Relaxed structures: Imma BaAg2(112) on Fm-3m PtIn2(110)

2 cells of BaAg2(112) on 4 of PtIn2(110), with [11-1] along [001]; the film is strained by +1.9% and +1.5% in the plane and −1.4% along its normal. The learned potential PET-MAD placed the film on the substrate, for up to three pairs of terminations. DFT then relaxed up to 6 Å on each side of the interface, with the rest of the substrate held and the rest of the film rigid, and the same atoms of each slab alone.

The interface (32 Ag, 16 Ba, 48 In and 24 Pt atoms), relaxed in r2SCAN+rVV10:
120
Lattice="0 6.3868 0 -18.0645 0 0 0 0 38.4" pbc="T T F"
In -13.55 1.643 7.597
In -9.034 1.643 7.597
In -4.518 1.643 7.597
In -0.002 1.643 7.597
In -13.55 4.732 7.598
In -9.034 4.732 7.598
In -4.518 4.732 7.598
In -0.002 4.732 7.598
Pt -15.808 3.189 7.711
Pt -11.292 3.189 7.711
Pt -6.776 3.189 7.711
Pt -2.26 3.189 7.711
Pt -13.549 6.383 9.838
Pt -9.033 6.383 9.838
Pt -4.517 6.383 9.838
Pt -0.001 6.383 9.838
In -15.808 1.582 9.886
In -11.292 1.582 9.886
In -6.776 1.582 9.886
In -2.26 1.582 9.886
In -15.805 4.801 9.88
In -11.289 4.801 9.88
In -6.773 4.801 9.88
In -2.257 4.801 9.88
In -13.548 1.597 12.113
In -9.032 1.597 12.113
In -4.516 1.597 12.113
In 0 1.597 12.113
Pt -15.806 3.193 12.113
Pt -11.29 3.193 12.113
Pt -6.774 3.193 12.113
Pt -2.258 3.193 12.113
In -13.548 4.79 12.113
In -9.032 4.79 12.113
In -4.516 4.79 12.113
In 0 4.79 12.113
Pt -9.06 0.003 14.345
Pt -4.502 0.018 14.329
In -6.788 1.585 14.326
In -2.214 1.593 14.348
In -6.79 4.835 14.311
In -15.797 1.583 14.377
In -11.314 1.599 14.392
In -15.788 4.772 14.401
In -11.305 4.763 14.409
In -2.232 4.809 14.352
Pt -18.042 6.382 14.377
Pt -13.54 6.362 14.394
In -4.49 1.717 16.474
Pt -6.787 3.237 16.524
In -4.536 4.8 16.513
In -8.999 1.626 16.565
Pt -15.793 3.163 16.643
Pt -2.208 3.209 16.577
In -9.052 4.795 16.595
In -13.601 1.533 16.666
In -0.015 1.587 16.669
Pt -11.318 3.168 16.704
In -18.012 4.822 16.664
In -13.533 4.78 16.741
Pt -4.532 0.139 18.632
In -11.332 1.22 18.614
In -2.351 4.931 18.639
Pt -8.919 0.014 18.771
In -15.812 1.458 18.831
In -6.736 1.704 18.825
In -15.932 4.676 18.929
In -6.68 4.788 18.855
Pt -0.077 0.087 18.97
In -2.281 1.814 19.035
In -10.924 4.589 19.142
Pt -13.572 6.189 19.118
Ag -9.509 2.146 20.51
Ba -13.31 2.94 20.905
Ag -0.796 4.645 20.883
Ag -16.773 2.89 21.084
Ag -7.836 6.207 21.254
Ba -4.043 6.151 21.513
Ag -12.179 6.121 21.607
Ag -0.78 1.044 21.778
Ag -2.91 2.954 21.771
Ba -15.705 6.176 22.014
Ba -6.653 3.067 22.087
Ag -9.985 4.372 22.055
Ag -15.44 2.95 23.619
Ag -6.514 6.178 23.704
Ba -9.745 1.022 23.799
Ag -13.277 1.056 24
Ba -0.585 4.049 24.015
Ag -4.277 4.122 24.126
Ag -17.62 0.949 24.612
Ag -8.611 4.244 24.655
Ba -12.234 4.307 24.867
Ba -3.15 1.062 24.952
Ag -6.445 2.225 25.244
Ag -15.479 5.384 25.238
Ag -11.914 1.01 26.559
Ag -2.882 4.203 26.559
Ba -15.154 2.142 26.847
Ba -6.122 5.335 26.847
Ag -0.792 2.264 27.042
Ag -9.824 5.458 27.042
Ag -5.003 2.188 27.703
Ba -8.729 2.314 27.747
Ag -14.035 5.381 27.703
Ba -17.761 5.507 27.747
Ag -2.971 0.252 28.145
Ag -12.003 3.445 28.145
Ag -17.412 2.231 29.561
Ag -8.38 5.425 29.561
Ba -11.597 0.235 29.793
Ba -2.565 3.428 29.793
Ag -15.385 0.272 29.858
Ag -6.352 3.466 29.858
Ag -1.377 0.296 30.433
Ag -10.409 3.49 30.433
Ba -5.305 0.272 30.667
Ba -14.338 3.465 30.667
Ag -8.403 1.605 30.83
Ag -17.435 4.798 30.83

The strained slab of Imma BaAg2(112) alone (32 Ag and 16 Ba atoms), relaxed in r2SCAN+rVV10:
48
Lattice="0 6.3868 0 -18.0645 0 0 0 0 23.04" pbc="T T F"
Ag -9.934 1.626 6.552
Ag -0.904 4.819 6.553
Ba -13.005 2.962 6.685
Ba -3.976 6.155 6.685
Ag -16.962 2.943 6.956
Ag -7.927 6.136 6.953
Ag -2.965 2.972 7.517
Ag -11.995 6.166 7.516
Ba -6.753 3.004 7.59
Ba -15.786 6.198 7.589
Ag -0.928 1 7.832
Ag -9.959 4.194 7.832
Ag -15.35 3.017 9.228
Ag -6.32 6.209 9.229
Ba -9.616 0.917 9.639
Ba -0.582 4.111 9.64
Ag -13.334 1.061 9.686
Ag -4.301 4.255 9.686
Ag -17.554 0.978 10.341
Ag -8.521 4.172 10.341
Ba -3.19 1.099 10.54
Ba -12.222 4.291 10.541
Ag -6.405 2.244 10.818
Ag -15.435 5.439 10.817
Ag -11.905 1.028 12.189
Ag -2.873 4.221 12.189
Ba -15.146 2.16 12.477
Ba -6.113 5.353 12.477
Ag -0.783 2.282 12.672
Ag -9.815 5.476 12.672
Ag -4.994 2.205 13.332
Ag -14.026 5.399 13.332
Ba -8.72 2.332 13.376
Ba -17.752 5.525 13.376
Ag -2.962 0.27 13.775
Ag -11.994 3.463 13.775
Ag -17.404 2.249 15.191
Ag -8.371 5.443 15.191
Ba -11.588 0.253 15.423
Ba -2.556 3.446 15.423
Ag -15.376 0.29 15.488
Ag -6.344 3.484 15.488
Ag -1.368 0.315 16.063
Ag -10.4 3.508 16.063
Ba -5.296 0.29 16.297
Ba -14.329 3.483 16.297
Ag -8.394 1.623 16.46
Ag -17.427 4.816 16.46

The interface (32 Ag, 16 Ba, 48 In and 24 Pt atoms), relaxed in r2SCAN+rVV10:
120
Lattice="0 6.3868 0 -18.0645 0 0 0 0 38.4" pbc="T T F"
In -13.55 1.643 7.019
In -9.034 1.643 7.019
In -4.518 1.643 7.019
In -0.002 1.643 7.019
In -13.55 4.732 7.021
In -9.034 4.732 7.021
In -4.518 4.732 7.021
In -0.002 4.732 7.021
Pt -15.808 3.189 7.133
Pt -11.292 3.189 7.133
Pt -6.776 3.189 7.133
Pt -2.26 3.189 7.133
In -15.808 1.582 9.308
In -11.292 1.582 9.308
In -6.776 1.582 9.308
In -2.26 1.582 9.308
In -15.805 4.801 9.303
In -11.289 4.801 9.303
In -6.773 4.801 9.303
In -2.257 4.801 9.303
Pt -13.549 6.383 9.261
Pt -9.033 6.383 9.261
Pt -4.517 6.383 9.261
Pt -0.001 6.383 9.261
In -13.548 1.597 11.536
In -9.032 1.597 11.536
In -4.516 1.597 11.536
In 0 1.597 11.536
Pt -15.806 3.193 11.536
Pt -11.29 3.193 11.536
Pt -6.774 3.193 11.536
Pt -2.258 3.193 11.536
In -13.548 4.79 11.536
In -9.032 4.79 11.536
In -4.516 4.79 11.536
In 0 4.79 11.536
In -15.818 1.561 13.732
In -15.82 4.837 13.728
Pt -0.037 0.006 13.765
In -11.257 1.61 13.789
In -6.758 1.585 13.8
In -2.281 1.621 13.829
In -11.256 4.786 13.789
In -6.764 4.798 13.802
In -2.275 4.773 13.833
Pt -13.518 6.383 13.755
Pt -9.027 6.386 13.803
Pt -4.503 6.385 13.819
In -13.51 1.672 15.895
Pt -15.83 3.206 15.898
In -13.513 4.721 15.921
In -0.018 1.629 16
Pt -6.754 3.188 16.017
In -0.011 4.799 16.017
In -9.066 1.593 16.063
In -4.471 1.57 16.131
Pt -11.243 3.21 16.086
In -9.057 4.826 16.102
In -4.505 4.807 16.127
Pt -2.275 3.208 16.152
Pt -13.46 6.379 17.988
In -6.861 1.468 18.12
In -15.671 1.602 18.123
Pt -17.934 0.039 18.167
In -15.716 4.737 18.197
In -6.907 4.759 18.236
Pt -9.166 0.03 18.419
In -11.351 1.684 18.422
Pt -4.538 6.361 18.422
In -2.079 1.575 18.457
In -11.294 4.707 18.52
In -2.11 4.835 18.467
Ag -8.39 2.981 20.047
Ba -4.667 3.01 20.222
Ag -17.534 5.967 20.7
Ag -12.749 3.004 20.751
Ba -13.797 6.229 20.85
Ag -10.459 1.158 21.119
Ag -3.809 6.156 21.053
Ba -16.633 2.929 21.193
Ba -7.326 6.293 21.244
Ag -1.689 4.29 21.33
Ag -7.143 3.037 22.73
Ba -10.397 4.144 22.8
Ba -1.439 0.987 23.008
Ag -16.2 6.164 23.033
Ag -4.995 1.116 23.273
Ag -14.062 4.044 23.256
Ag -9.315 1.036 23.808
Ag -0.279 4.226 23.855
Ba -3.944 4.32 24.119
Ba -12.859 1.103 24.168
Ag -16.163 2.277 24.398
Ag -7.201 5.422 24.424
Ag -3.601 1.038 25.747
Ag -12.633 4.232 25.747
Ba -6.837 2.181 26.046
Ba -15.869 5.374 26.046
Ag -10.539 2.31 26.21
Ag -1.507 5.504 26.21
Ag -14.76 2.222 26.9
Ba -0.42 2.354 26.908
Ag -5.728 5.415 26.9
Ba -9.452 5.548 26.908
Ag -12.734 0.288 27.349
Ag -3.702 3.481 27.349
Ag -9.083 2.275 28.733
Ag -0.051 5.469 28.733
Ag -7.1 0.291 29.044
Ba -3.282 0.276 29.043
Ag -16.133 3.484 29.044
Ba -12.314 3.469 29.043
Ag -11.076 0.337 29.585
Ag -2.044 3.53 29.585
Ba -14.998 0.281 30.007
Ag -0.059 1.622 29.994
Ba -5.966 3.474 30.007
Ag -9.091 4.816 29.994
Ag -5.693 0.247 31.409
Ag -14.725 3.441 31.409

The strained slab of Imma BaAg2(112) alone (32 Ag and 16 Ba atoms), relaxed in r2SCAN+rVV10:
48
Lattice="0 6.3868 0 -18.0645 0 0 0 0 25.6" pbc="T T F"
Ba -4.586 2.793 7.206
Ba -13.62 5.989 7.206
Ag -8.533 2.875 7.442
Ag -17.566 6.07 7.442
Ag -12.947 2.77 8.107
Ba -16.458 2.981 8.11
Ag -3.915 5.962 8.108
Ba -7.426 6.173 8.11
Ag -10.657 1.154 8.405
Ag -1.625 4.347 8.406
Ag -6.99 3.053 9.737
Ag -16.024 6.245 9.738
Ba -1.334 0.959 10.013
Ba -10.366 4.152 10.013
Ag -5.01 1.074 10.22
Ag -14.041 4.269 10.219
Ag -9.201 1.005 10.847
Ag -0.168 4.199 10.847
Ba -12.933 1.103 11.073
Ba -3.9 4.296 11.073
Ag -16.152 2.261 11.325
Ag -7.12 5.456 11.325
Ag -3.576 1.051 12.688
Ag -12.608 4.245 12.688
Ba -6.811 2.194 12.988
Ba -15.843 5.388 12.988
Ag -10.514 2.324 13.151
Ag -1.482 5.517 13.151
Ag -14.734 2.235 13.841
Ba -0.394 2.368 13.849
Ag -5.702 5.428 13.841
Ba -9.426 5.561 13.849
Ag -12.709 0.301 14.291
Ag -3.677 3.495 14.291
Ag -9.057 2.288 15.674
Ag -0.025 5.482 15.674
Ag -7.075 0.304 15.986
Ba -3.256 0.289 15.984
Ag -16.107 3.497 15.986
Ba -12.289 3.482 15.984
Ag -11.05 0.35 16.527
Ag -2.018 3.543 16.527
Ba -14.972 0.294 16.948
Ag -0.033 1.635 16.935
Ba -5.94 3.487 16.948
Ag -9.065 4.829 16.935
Ag -5.667 0.261 18.351
Ag -14.699 3.454 18.351

The interface (32 Ag, 16 Ba, 48 In and 24 Pt atoms), relaxed in r2SCAN+rVV10:
120
Lattice="0 6.3868 0 -18.0645 0 0 0 0 38.4" pbc="T T F"
In -13.55 1.643 7.465
In -9.034 1.643 7.465
In -4.518 1.643 7.465
In -0.002 1.643 7.465
In -13.55 4.732 7.466
In -9.034 4.732 7.466
In -4.518 4.732 7.466
In -0.002 4.732 7.466
Pt -15.808 3.189 7.579
Pt -11.292 3.189 7.579
Pt -6.776 3.189 7.579
Pt -2.26 3.189 7.579
In -15.805 4.801 9.748
In -11.289 4.801 9.748
In -6.773 4.801 9.748
In -2.257 4.801 9.748
Pt -13.549 6.383 9.707
Pt -9.033 6.383 9.707
Pt -4.517 6.383 9.707
Pt -0.001 6.383 9.707
In -15.808 1.582 9.753
In -11.292 1.582 9.753
In -6.776 1.582 9.753
In -2.26 1.582 9.753
In -13.548 1.597 11.981
In -9.032 1.597 11.981
In -4.516 1.597 11.981
In 0 1.597 11.981
Pt -15.806 3.193 11.981
Pt -11.29 3.193 11.981
Pt -6.774 3.193 11.981
Pt -2.258 3.193 11.981
In -13.548 4.79 11.981
In -9.032 4.79 11.981
In -4.516 4.79 11.981
In 0 4.79 11.981
Pt -13.558 0.003 14.224
Pt -9.018 0.035 14.229
In -15.796 1.591 14.237
In -11.293 1.592 14.21
In -2.263 1.554 14.21
In -11.297 4.841 14.185
In -6.774 4.807 14.247
In -2.246 4.779 14.23
Pt -18.046 6.35 14.218
Pt -4.518 6.385 14.237
In -6.756 1.625 14.255
In -15.797 4.762 14.264
In -18.035 1.555 16.407
Pt -11.301 3.236 16.39
In -13.491 1.613 16.458
In -4.587 1.613 16.51
In -9.004 1.697 16.463
Pt -2.218 3.13 16.453
Pt -6.78 3.263 16.546
In -18.043 4.76 16.524
In -13.631 4.843 16.509
In -4.396 4.787 16.477
In -9.111 4.888 16.468
Pt -15.803 3.171 16.564
In -6.806 5.422 18.167
In -15.881 1.185 18.416
In -2.126 1.205 18.391
In -11.352 4.929 18.518
Pt -4.442 0.048 18.819
Pt -13.504 0.071 18.787
Pt -9.054 0.374 18.823
In -11.352 1.914 18.81
In -2.35 4.518 18.834
Pt -18.042 6.008 18.945
In -15.595 4.626 19.048
In -6.512 1.857 19.147
Ag -14.034 2.505 20.081
Ag -5.398 4.275 20.268
Ag -3.447 2.383 20.545
Ba -8.798 4.017 20.487
Ba -18.036 2.533 20.633
Ag -11.471 0.024 20.808
Ag -8.812 0.91 21.627
Ag -17.32 5.51 21.564
Ba -2.785 5.784 22.05
Ag -15.405 3.39 22.325
Ag -6.521 5.852 22.347
Ba -11.804 2.988 22.447
Ba -14.429 0.062 22.761
Ag -2.15 2.574 23.158
Ba -5.62 2.671 23.159
Ag -10.795 6.08 23.356
Ag -17.814 0.948 23.602
Ag -8.71 4.168 23.67
Ag -14.247 2.938 24.845
Ag -5.153 5.998 24.814
Ba -17.47 4.084 25.023
Ba -8.366 0.848 25.191
Ag -3.129 4.099 25.339
Ag -12.245 0.954 25.388
Ag -16.346 0.867 26.02
Ag -7.314 4.06 26.02
Ba -1.987 0.989 26.148
Ba -11.019 4.183 26.148
Ag -5.253 2.117 26.472
Ag -14.285 5.31 26.472
Ag -10.689 0.892 27.803
Ag -1.656 4.085 27.803
Ba -13.914 2.093 28.134
Ba -4.881 5.287 28.134
Ag -17.662 2.158 28.262
Ag -8.63 5.351 28.262
Ag -3.779 2.089 28.872
Ag -12.811 5.282 28.872
Ba -7.499 2.208 29.099
Ba -16.531 5.402 29.099
Ag -1.73 0.107 29.316
Ag -10.762 3.301 29.316
Ag -16.188 2.11 30.638
Ag -7.156 5.304 30.638
Ag -14.035 0.366 30.936
Ag -5.003 3.559 30.936
Ba -1.504 3.12 30.953
Ba -10.537 6.313 30.953

The strained slab of Imma BaAg2(112) alone (32 Ag and 16 Ba atoms), relaxed in r2SCAN+rVV10:
48
Lattice="0 6.3868 0 -18.0645 0 0 0 0 24" pbc="T T F"
Ba -17.891 1.91 6.712
Ba -8.857 5.103 6.71
Ag -14.425 1.43 6.751
Ag -5.394 4.62 6.751
Ag -3.227 2.892 7.034
Ag -12.257 6.09 7.032
Ag -8.662 1.705 8.366
Ag -17.692 4.899 8.365
Ba -11.939 2.773 8.559
Ba -2.907 5.963 8.558
Ag -15.654 2.891 8.829
Ag -6.622 6.085 8.828
Ag -1.775 2.841 9.408
Ag -10.803 6.04 9.406
Ba -5.541 2.883 9.515
Ba -14.572 6.077 9.514
Ag -17.774 0.923 9.882
Ag -8.742 4.118 9.881
Ag -14.167 2.872 11.206
Ag -5.135 6.065 11.206
Ba -17.454 3.997 11.55
Ba -8.421 0.804 11.551
Ag -12.114 0.928 11.639
Ag -3.082 4.122 11.64
Ag -16.35 0.858 12.353
Ag -7.318 4.052 12.353
Ba -1.991 0.98 12.48
Ba -11.023 4.174 12.48
Ag -5.256 2.108 12.805
Ag -14.289 5.301 12.805
Ag -10.692 0.883 14.135
Ag -1.66 4.077 14.135
Ba -13.917 2.084 14.467
Ba -4.885 5.278 14.467
Ag -17.665 2.149 14.594
Ag -8.633 5.343 14.594
Ag -3.783 2.08 15.205
Ag -12.815 5.274 15.205
Ba -7.503 2.2 15.431
Ba -16.535 5.393 15.431
Ag -1.733 0.099 15.648
Ag -10.766 3.292 15.648
Ag -16.192 2.102 16.971
Ag -7.16 5.295 16.971
Ag -14.039 0.357 17.269
Ba -1.508 3.111 17.286
Ag -5.006 3.55 17.269
Ba -10.54 6.305 17.286
